Relaxed structures from a DFT study of the aqueous equilibrium [Ta(SO4)(OH)3(H2O)2] + HSO4⁻ + H⁺ ⇌ [Ta(SO4)2(OH)(H2O)3] + H2O; ligand, in any protonation state: sulfate

They can include metastable forms and fragments. Learned potentials proposed many of the starting structures.

A dissolved species (9 H, 13 O, 2 S and 1 Ta atoms, singlet), relaxed in B3LYP-D4 in a continuum of water:
25
pbc="F F F"
Ta 0.237 0.595 -0.383
O -1.746 0.869 -0.2
S -3.019 0.053 0.266
O -3.114 -1.063 -0.688
O -4.132 0.971 0.201
O -2.7 -0.403 1.626
O 1.717 -0.741 -0.459
S 1.982 -2.274 -0.145
O 1.581 -2.442 1.257
O 1.097 -2.998 -1.07
O 3.388 -2.492 -0.388
O 2.134 1.564 0.282
O -0.611 -1.053 -1.414
O 0.416 1.528 -1.955
O -0.088 2.412 0.831
O -0.057 -0.386 1.497
H 0.479 2.044 -2.77
H 2.924 1.048 0.04
H -0.106 -1.917 -1.422
H -1.59 -1.229 -1.29
H 0.462 2.577 1.618
H -1.003 -0.502 1.794
H 0.461 -1.224 1.652
H 2.303 2.493 0.041
H -1.016 2.569 1.08

A dissolved species (7 H, 12 O, 2 S and 1 Ta atoms, singlet), relaxed in B3LYP-D4 in a continuum of water:
22
pbc="F F F"
Ta -0.03 0.116 -0.277
O 1.769 -0.814 -0.715
S 2.718 0.414 -0.881
O 1.624 1.45 -0.593
O 3.731 0.406 0.142
O 3.194 0.502 -2.237
O -0.078 -1.482 1.151
S 0.388 -0.733 2.419
O 0.517 0.641 1.727
O -0.651 -0.716 3.418
O 1.673 -1.211 2.861
O -0.595 -1.775 -1.275
O -0.567 0.709 -2.001
O -0.739 2.171 0.135
O -2.12 -0.053 0.333
H -0.549 -2.564 -0.704
H -1.459 -1.808 -1.724
H -1.101 0.278 -2.685
H -1.413 2.525 -0.472
H -1.018 2.373 1.045
H -2.51 -0.94 0.436
H -2.782 0.511 -0.105

A dissolved species (7 H, 12 O, 2 S and 1 Ta atoms, singlet), relaxed in B3LYP-D4 in a continuum of water:
22
pbc="F F F"
Ta 0.358 -0.014 0.443
O 2.105 1.113 0.155
S 2.94 0.664 1.384
O 1.85 -0.296 1.913
O 4.117 -0.056 0.974
O 3.155 1.761 2.291
O 0.102 1.091 -1.297
S -0.538 1.022 -2.667
O -0.346 -0.278 -3.253
O -2.083 1.225 -2.374
O -0.159 2.168 -3.441
O 0.794 -1.579 -0.516
O -0.413 -1.453 1.933
O -0.646 1.222 1.464
O -1.744 -0.567 -0.274
H -2.371 0.563 -1.702
H 0.424 -2.429 -0.795
H -1.238 -1.211 2.389
H -0.51 -2.376 1.64
H -1.51 1.328 1.889
H -1.849 -1.497 -0.546
H -2.438 -0.401 0.391

A dissolved species (5 H, 11 O, 2 S and 1 Ta atoms, singlet), relaxed in B3LYP-D4 in a continuum of water:
19
pbc="F F F"
Ta 0.026 -0.106 0.312
O -0.512 -2.109 0.309
S -2.045 -2.002 0.029
O -2.009 -0.459 -0.089
O -2.802 -2.421 1.175
O -2.373 -2.621 -1.224
O 0.25 0.605 -1.601
S -0.51 1.978 -1.491
O -0.842 1.816 0.007
O 0.401 3.068 -1.715
O -1.691 1.956 -2.308
O 1.761 -1.3 -0.003
O 1.75 1.233 0.632
O -0.175 0.157 2.136
H -0.232 0.885 2.777
H 2.434 1.363 -0.05
H 1.695 -2.238 -0.259
H 2.674 -0.987 -0.129
H 2.201 1.184 1.493

A dissolved species with 12 outer waters (31 H, 24 O, 2 S and 1 Ta atoms, singlet), relaxed in B3LYP-D4 in a continuum of water:
58
pbc="F F F"
Ta 0.842 0.696 -0.18
O 2.85 0.431 -0.752
S 3.261 1.877 -1.131
O 1.89 2.494 -0.852
O 4.267 2.375 -0.222
O 3.613 1.953 -2.529
O 1.603 -0.676 1.377
S 1.962 0.35 2.449
O 1.506 1.587 1.662
O 1.15 0.176 3.641
O 3.381 0.385 2.707
O 0.864 -1.295 -1.022
O 0.037 0.931 -1.934
O -0.459 2.362 0.196
O -0.853 -0.149 0.654
H 1.255 -2.041 -0.489
H 1.27 -1.366 -1.945
H -0.411 0.18 -2.352
H -1.304 2.401 -0.349
H -0.719 2.554 1.155
H -0.921 -1.118 0.985
H -1.798 0.212 0.642
O -2.922 0.934 3.436
H -3.569 1.113 4.135
H -2.386 0.16 3.742
O -1.249 -1.149 4.017
H -0.372 -0.712 3.925
H -1.249 -1.556 4.896
O -3.953 -2.262 0.676
H -4.677 -2.596 1.229
H -4.112 -2.646 -0.202
O -3.366 0.459 0.796
H -3.706 -0.461 0.714
H -3.377 0.663 1.764
O -1.22 2.925 2.63
H -1.821 2.221 2.979
H -0.453 2.923 3.223
O 2.088 -3.205 0.39
H 2.109 -2.636 1.181
H 1.605 -4.006 0.646
O 0.668 2.538 -4.07
H 0.392 2.06 -3.254
H -0.153 2.702 -4.557
O -1.307 -2.469 1.601
H -1.334 -2.175 2.542
H -2.249 -2.531 1.326
O 2.186 0.481 -5.074
H 1.84 0.233 -5.945
H 1.628 1.245 -4.781
O 1.983 -1.593 -3.363
H 1.552 -2.296 -3.873
H 2.05 -0.815 -3.983
O -2.794 2.433 -1.021
H -2.774 2.085 -1.926
H -3.178 1.711 -0.472
O 4.002 -2.782 -1.726
H 3.397 -2.332 -2.35
H 3.433 -2.984 -0.959

A dissolved species with 12 outer waters (31 H, 24 O, 2 S and 1 Ta atoms, singlet), relaxed in B3LYP-D4 in a continuum of water:
58
pbc="F F F"
Ta 1.245 0.519 -0.784
O 2.59 -0.122 -2.252
S 3.421 1.163 -2.524
O 2.697 2.035 -1.514
O 4.806 0.954 -2.184
O 3.202 1.616 -3.885
O 1.917 -1.394 0.054
S 3.001 -0.891 1.017
O 2.75 0.602 0.756
O 2.692 -1.234 2.39
O 4.316 -1.294 0.585
O 0.272 -1.111 -1.858
O 0.07 1.518 -1.97
O 0.952 2.347 0.338
O -0.294 0.009 0.465
H -0.644 -1.265 -1.578
H 0.293 -1.132 -2.885
H -0.369 1.049 -2.697
H 0.485 3.066 -0.116
H 0.592 2.291 1.298
H -0.454 -0.88 0.971
H -1.076 0.646 0.68
O 1.742 -4.008 -0.89
H 1.133 -4.062 -1.642
H 1.834 -3.048 -0.712
O 0.245 4.359 4.413
H -0.502 4.348 5.03
H 0.092 3.585 3.823
O 0.754 1.386 -5.212
H 1.595 1.56 -4.738
H 0.117 2.005 -4.823
O 0.544 -4.305 1.571
H -0.011 -5.097 1.62
H 0.935 -4.313 0.663
O -0.84 -2.004 1.873
H -1.798 -2.215 1.776
H -0.345 -2.858 1.753
O 0.41 -0.251 3.718
H -0.184 -0.856 3.225
H 1.291 -0.505 3.376
O -0.088 2.212 2.69
H -0.998 2.102 2.333
H 0.123 1.325 3.093
O -2.208 1.576 1.065
H -2.306 2.188 0.293
H -3.066 1.093 1.188
O -4.466 0.155 1.512
H -5.139 0.23 0.818
H -4.203 -0.795 1.514
O 0.319 -1.16 -4.413
H 0.422 -0.226 -4.741
H -0.521 -1.475 -4.782
O -3.549 -2.473 1.59
H -3.765 -2.984 0.793
H -3.927 -2.985 2.323
O -2.037 3.182 -1.119
H -2.75 3.172 -1.775
H -1.313 2.65 -1.516

A dissolved species with 12 outer waters (33 H, 25 O, 2 S and 1 Ta atoms, singlet), relaxed in B3LYP-D4 in a continuum of water:
61
pbc="F F F"
Ta 0.045 -0.912 -0.767
O -1.669 -1.237 0.288
S -2.558 -2.165 1.148
O -2.078 -3.539 0.923
O -3.925 -1.962 0.682
O -2.379 -1.75 2.545
O 1.692 -1.782 -1.595
S 2.736 -2.901 -1.316
O 3.217 -2.678 0.061
O 2.009 -4.169 -1.442
O 3.782 -2.717 -2.311
O 1.484 0.645 -1.295
O -0.374 -3.021 -0.946
O -0.828 -0.503 -2.311
O -0.444 0.887 0.298
O 1.115 -1.349 1.027
H -1.245 -0.057 -3.152
H 2.367 0.387 -1.684
H 0.37 -3.646 -1.142
H -0.986 -3.427 -0.266
H 0.211 1.634 0.402
H 1.114 -0.783 1.882
H 1.969 -1.84 0.942
H 1.618 1.479 -0.773
H -0.901 0.802 1.215
O -3.501 2.551 1.943
H -3.347 2.464 0.97
H -3.363 3.49 2.14
O -4.386 -0.131 -1.358
H -4.265 -0.795 -0.643
H -5.338 0.052 -1.373
O -2.89 2.044 -0.71
H -3.451 1.255 -0.929
H -2.013 1.667 -0.501
O -1.496 0.861 2.63
H -2.24 1.507 2.512
H -1.91 -0.023 2.746
O 3.225 1.568 2.186
H 3.87 2.054 2.722
H 3.748 0.94 1.614
O -0.097 -2.379 4.133
H -0.884 -2.224 3.574
H 0.47 -1.61 3.945
O -2.638 2.981 -3.27
H -1.956 3.669 -3.303
H -2.71 2.73 -2.314
O -1.861 0.621 -4.293
H -1.213 0.759 -5.002
H -2.124 1.532 -3.982
O 4.546 -0.132 0.557
H 4.158 -1.029 0.543
H 4.458 0.159 -0.374
O 3.94 0.137 -2.207
H 4.268 0.68 -2.94
H 4.055 -0.797 -2.48
O 1.152 0.079 3.146
H 1.896 0.696 2.938
H 0.325 0.601 3.109
O 1.516 2.631 0.432
H 2.191 2.403 1.126
H 1.523 3.59 0.296

A dissolved species with 12 outer waters (33 H, 25 O, 2 S and 1 Ta atoms, singlet), relaxed in B3LYP-D4 in a continuum of water:
61
pbc="F F F"
Ta -0.65 -0.273 0.4
O -2.648 -0.332 0.086
S -3.824 -1.365 0.104
O -3.503 -2.337 -0.954
O -5.038 -0.615 -0.17
O -3.807 -1.974 1.439
O 1.038 -1.349 0.5
S 1.558 -2.826 0.625
O 0.968 -3.34 1.865
O 1.049 -3.522 -0.568
O 3.004 -2.744 0.657
O 0.939 0.983 1.238
O -0.943 -1.854 -1.036
O -0.461 0.875 -1.083
O -1.401 0.958 1.889
O -1.19 -1.771 1.908
H 0.243 1.599 -1.226
H 1.839 0.991 0.798
H -0.311 -2.618 -1.038
H -1.875 -2.188 -1.171
H -0.971 0.914 2.826
H -2.147 -2.025 1.971
H -0.605 -2.553 2.052
H 0.686 1.909 1.387
H -2.383 1.26 1.966
O -2.701 2.215 -2.182
H -2.34 3.08 -2.429
H -1.941 1.726 -1.803
O 2.093 -2.257 -2.938
H 1.349 -1.67 -3.199
H 1.749 -2.785 -2.194
O 3.725 -0.132 -2.232
H 3.318 0.493 -2.876
H 3.206 -0.962 -2.371
O 1.376 2.646 -1.47
H 2.11 2.309 -0.907
H 1.175 3.539 -1.148
O 0.183 -0.332 -3.629
H -0.575 -0.522 -4.203
H -0.199 -0.007 -2.789
O -4.761 2.177 -0.341
H -4.989 1.226 -0.385
H -4.018 2.267 -0.985
O -0.332 0.709 4.189
H 0.418 0.06 4.088
H 0.072 1.522 4.529
O 2.239 1.553 -3.927
H 1.958 2.133 -3.191
H 1.502 0.906 -3.991
O 3.258 1.168 0.022
H 4.001 1.769 0.182
H 3.48 0.624 -0.795
O -3.778 1.824 2.14
H -4.138 2.05 1.237
H -3.752 2.659 2.631
O 1.653 -1.12 3.927
H 1.321 -1.902 3.454
H 2.432 -0.831 3.396
O 3.874 -0.596 2.302
H 3.751 -1.428 1.804
H 3.715 0.085 1.62
